Relaxed structures: Fm-3m NbC(100) on P2/c ScTaO4(010)

5 cells of NbC(100) on 2 of ScTaO4(010), with [031] along [101]; the film is strained by +2.3% and −4.2% in the plane and +0.5% along its normal. The learned potential PET-MAD placed the film on the substrate, for up to three pairs of terminations. DFT then relaxed up to 6 Å on each side of the interface, with the rest of the substrate held and the rest of the film rigid, and the same atoms of each slab alone.

The interface (30 C, 30 Nb, 64 O, 16 Sc and 16 Ta atoms), relaxed in r2SCAN+rVV10:
156
Lattice="-4.6735 5.1068 0 -4.9332 -5.1068 0 0 0 48" pbc="T T F"
O -3.641 -2.82 6.638
O -6.046 0.28 6.639
O -1.242 0.28 6.639
O -3.511 2.287 6.638
Sc -4.843 -1.269 7.248
Sc -4.713 3.837 7.248
Ta -7.182 1.281 7.726
Ta -2.379 1.281 7.726
O -6.194 -2.278 8.259
O -8.296 -0.264 8.263
O -3.493 -0.264 8.263
O -6.064 2.829 8.259
O -3.544 -2.838 9.41
O -6.137 0.292 9.412
O -1.334 0.292 9.412
O -3.414 2.269 9.41
Ta -7.237 -1.275 9.871
Ta -2.434 -1.275 9.871
Sc -4.9 -3.831 10.63
Sc -4.771 1.276 10.63
O -5.994 -2.083 11.027
O -8.484 -0.47 11.028
O -3.68 -0.47 11.028
O -5.865 3.024 11.027
O -3.746 -3.035 12.304
O -5.926 0.482 12.304
O -1.123 0.482 12.304
O -3.616 2.072 12.304
Sc -4.836 -1.277 12.66
Sc -4.706 3.83 12.66
Ta -7.173 1.277 13.484
Ta -2.369 1.277 13.484
O -6.214 -2.226 13.893
O -8.261 -0.328 13.893
O -3.458 -0.328 13.893
O -6.084 2.881 13.893
O -3.523 -2.881 15.09
O -6.149 0.328 15.09
O -1.346 0.328 15.09
O -3.393 2.226 15.09
Ta -7.238 -1.277 15.498
Ta -2.434 -1.277 15.498
Sc -4.901 -3.83 16.323
Sc -4.771 1.277 16.323
O -5.991 -2.072 16.678
O -8.484 -0.482 16.678
O -3.681 -0.482 16.678
O -5.861 3.035 16.678
O -3.746 -3.035 17.979
O -5.926 0.482 17.979
O -1.123 0.482 17.979
O -3.616 2.072 17.979
Sc -4.836 -1.277 18.335
Sc -4.706 3.83 18.335
Ta -7.173 1.277 19.159
Ta -2.369 1.277 19.159
O -6.214 -2.226 19.568
O -8.261 -0.328 19.568
O -3.458 -0.328 19.568
O -6.084 2.881 19.568
O -3.523 -2.881 20.765
O -6.149 0.328 20.765
O -1.346 0.328 20.765
O -3.393 2.226 20.765
Ta -7.238 -1.277 21.174
Ta -2.434 -1.277 21.174
Sc -4.901 -3.83 21.998
Sc -4.771 1.277 21.998
O -5.991 -2.072 22.354
O -8.484 -0.482 22.354
O -3.681 -0.482 22.354
O -5.861 3.035 22.354
O -1.091 0.444 23.564
O -3.646 2.108 23.563
O -3.712 -3.039 23.75
O -5.959 0.486 23.751
Sc -4.836 -1.277 23.914
Sc -4.705 3.83 24.109
Ta -2.369 1.277 24.699
Ta -7.173 1.277 24.981
O -6.17 -2.221 25.128
O -3.501 -0.332 25.129
O -8.38 -0.231 25.471
O -5.965 2.786 25.471
O -1.435 0.343 26.214
O -3.304 2.213 26.212
O -3.47 -2.855 26.644
O -6.201 0.303 26.643
Ta -6.857 -1.523 26.882
Ta -2.816 -1.029 26.883
Sc -4.785 -4.567 27.473
Sc -4.886 2.015 27.472
O -5.759 -2.643 27.882
O -3.913 0.093 27.882
O -8.372 -1.312 27.999
O -1.299 -1.241 27.999
C -9.128 0.32 29.955
C -5.216 2.235 29.956
Nb -5.368 -2.768 30.14
C -3.401 -1.805 30.079
C -6.27 -0.747 30.079
Nb -4.303 0.217 30.14
C -2.369 1.278 30.113
Nb -1.449 -0.769 30.172
Nb -7.172 1.278 30.226
Nb -3.288 3.324 30.172
C -5.349 -2.807 32.304
Nb -3.403 -1.766 32.34
Nb -6.267 -0.785 32.34
C -1.461 -0.775 32.323
Nb -9.159 0.274 32.318
C -4.322 0.255 32.304
C -7.172 1.278 32.286
Nb -2.369 1.278 32.327
Nb -5.185 2.281 32.318
C -3.277 3.331 32.323
Nb -5.362 -2.8 34.538
Nb -1.457 -0.761 34.523
Nb -4.309 0.249 34.538
Nb -7.172 1.277 34.543
Nb -3.28 3.317 34.523
C -3.404 -1.792 34.583
C -6.266 -0.759 34.583
C -9.117 0.262 34.565
C -2.368 1.278 34.582
C -5.226 2.293 34.565
C -5.354 -2.808 36.802
Nb -3.407 -1.786 36.802
Nb -6.263 -0.765 36.802
C -1.46 -0.765 36.802
Nb -9.119 0.256 36.802
C -4.316 0.256 36.802
C -7.172 1.278 36.802
Nb -2.369 1.278 36.802
Nb -5.225 2.299 36.802
C -3.277 3.32 36.802
Nb -5.355 -2.807 39.004
Nb -1.461 -0.765 39.004
Nb -4.317 0.257 39.004
Nb -7.173 1.278 39.004
Nb -3.278 3.321 39.004
C -3.408 -1.787 39.061
C -6.264 -0.766 39.061
C -9.12 0.256 39.061
C -2.369 1.277 39.061
C -5.225 2.298 39.061
Nb -3.407 -1.786 41.136
Nb -6.263 -0.765 41.136
Nb -9.119 0.257 41.136
Nb -2.369 1.278 41.136
Nb -5.225 2.3 41.136
C -5.354 -2.809 41.355
C -1.46 -0.766 41.355
C -4.316 0.255 41.355
C -7.172 1.276 41.355
C -3.277 3.319 41.355

The strained slab of Fm-3m NbC(100) alone (30 C and 30 Nb atoms), relaxed in r2SCAN+rVV10:
60
Lattice="-4.6735 5.1068 0 -4.9332 -5.1068 0 0 0 25.6" pbc="T T F"
C -3.405 -1.787 7.174
C -6.26 -0.766 7.174
C -9.117 0.255 7.174
C -2.366 1.277 7.174
C -5.222 2.298 7.174
Nb -5.352 -2.808 7.34
Nb -1.457 -0.766 7.34
Nb -4.313 0.256 7.34
Nb -7.169 1.277 7.34
Nb -3.275 3.32 7.34
C -5.352 -2.808 9.415
C -1.457 -0.766 9.415
C -4.313 0.256 9.415
C -7.169 1.277 9.415
C -3.275 3.32 9.415
Nb -3.404 -1.787 9.49
Nb -6.261 -0.766 9.49
Nb -9.117 0.255 9.49
Nb -2.366 1.277 9.49
Nb -5.222 2.298 9.49
Nb -5.352 -2.808 11.662
C -3.405 -1.787 11.716
C -6.261 -0.766 11.716
Nb -1.458 -0.766 11.662
C -9.117 0.256 11.716
Nb -4.313 0.256 11.662
Nb -7.169 1.277 11.662
C -2.366 1.277 11.716
C -5.222 2.298 11.716
Nb -3.275 3.32 11.662
C -5.352 -2.809 13.93
Nb -3.404 -1.787 13.93
Nb -6.26 -0.766 13.93
C -1.457 -0.766 13.93
Nb -9.117 0.255 13.93
C -4.313 0.255 13.93
C -7.169 1.277 13.93
Nb -2.366 1.277 13.93
Nb -5.222 2.298 13.93
C -3.275 3.32 13.93
Nb -5.353 -2.808 16.133
Nb -1.458 -0.766 16.133
Nb -4.314 0.256 16.133
Nb -7.17 1.277 16.133
Nb -3.275 3.32 16.133
C -3.405 -1.788 16.189
C -6.261 -0.766 16.189
C -9.117 0.255 16.189
C -2.366 1.276 16.189
C -5.222 2.298 16.189
Nb -3.405 -1.787 18.264
Nb -6.261 -0.765 18.264
Nb -9.117 0.256 18.264
Nb -2.366 1.277 18.264
Nb -5.222 2.299 18.264
C -5.352 -2.81 18.483
C -1.457 -0.767 18.483
C -4.313 0.254 18.483
C -7.169 1.276 18.483
C -3.274 3.318 18.483
